Relaxed structures: ZrNbSb

Films of ZrNbSb with (001) faces were cut to different thicknesses. Each has the bulk's composition, and bare surfaces. Indices refer to the conventional cell of the ordered crystal (I4/mmm). The in-plane lattice was held at the bulk's, and all atoms relaxed.

The (001) surface of ZrNbSb (I4/mmm), 7.4 Å film, relaxed in r2SCAN (VASP):
6
Lattice="4.1173 0 0 0 4.1173 0 0 0 17.9658" pbc="T T F"
Sb 0 0 6.809
Zr 2.059 2.059 6.769
Nb 2.059 0 8.983
Nb 0 2.059 8.983
Sb 0 0 11.157
Zr 2.059 2.059 11.197

The (001) surface of ZrNbSb (I4/mmm), 7.4 Å film, relaxed in PBEsol (VASP):
6
Lattice="4.0725 0 0 0 4.0725 0 0 0 17.9658" pbc="T T F"
Sb 0 0 6.833
Zr 2.036 2.036 6.775
Nb 2.036 0 8.983
Nb 0 2.036 8.983
Sb 0 0 11.133
Zr 2.036 2.036 11.191

The (001) surface of ZrNbSb (I4/mmm), 14.9 Å film, relaxed in r2SCAN (VASP):
12
Lattice="4.1173 0 0 0 4.1173 0 0 0 25.4155" pbc="T T F"
Sb 0 0 6.746
Zr 2.059 2.059 6.709
Nb 2.059 0 8.961
Nb 0 2.059 8.961
Sb 0 0 11.036
Zr 2.059 2.059 11.426
Zr 0 0 13.989
Sb 2.059 2.059 14.379
Nb 2.059 0 16.454
Nb 0 2.059 16.454
Zr 0 0 18.706
Sb 2.059 2.059 18.669

The (001) surface of ZrNbSb (I4/mmm), 14.9 Å film, relaxed in PBEsol (VASP):
12
Lattice="4.0725 0 0 0 4.0725 0 0 0 25.4155" pbc="T T F"
Zr 2.036 2.036 6.749
Sb 0 0 6.799
Nb 2.036 0 8.988
Nb 0 2.036 8.988
Sb 0 0 11.041
Zr 2.036 2.036 11.453
Zr 0 0 13.963
Sb 2.036 2.036 14.375
Nb 2.036 0 16.428
Nb 0 2.036 16.428
Sb 2.036 2.036 18.617
Zr 0 0 18.667

The (001) surface of ZrNbSb (I4/mmm), 22.3 Å film, relaxed in r2SCAN (VASP):
18
Lattice="4.1173 0 0 0 4.1173 0 0 0 32.8651" pbc="T T F"
Sb 0 0 6.717
Zr 2.059 2.059 6.678
Nb 2.059 0 8.935
Nb 0 2.059 8.935
Sb 0 0 11.004
Zr 2.059 2.059 11.409
Zr 0 0 13.952
Sb 2.059 2.059 14.349
Nb 2.059 0 16.433
Nb 0 2.059 16.433
Sb 2.059 2.059 18.516
Zr 0 0 18.913
Zr 2.059 2.059 21.456
Sb 0 0 21.861
Nb 2.059 0 23.93
Nb 0 2.059 23.93
Sb 0 0 26.148
Zr 2.059 2.059 26.188

The (001) surface of ZrNbSb (I4/mmm), 22.3 Å film, relaxed in PBEsol (VASP):
18
Lattice="4.0725 0 0 0 4.0725 0 0 0 32.8651" pbc="T T F"
Zr 2.036 2.036 6.738
Sb 0 0 6.792
Nb 2.036 0 8.984
Nb 0 2.036 8.984
Sb 0 0 11.034
Zr 2.036 2.036 11.459
Zr 0 0 13.954
Sb 2.036 2.036 14.37
Nb 2.036 0 16.433
Nb 0 2.036 16.433
Sb 2.036 2.036 18.495
Zr 0 0 18.911
Zr 2.036 2.036 21.406
Sb 0 0 21.831
Nb 2.036 0 23.881
Nb 0 2.036 23.881
Sb 0 0 26.073
Zr 2.036 2.036 26.127
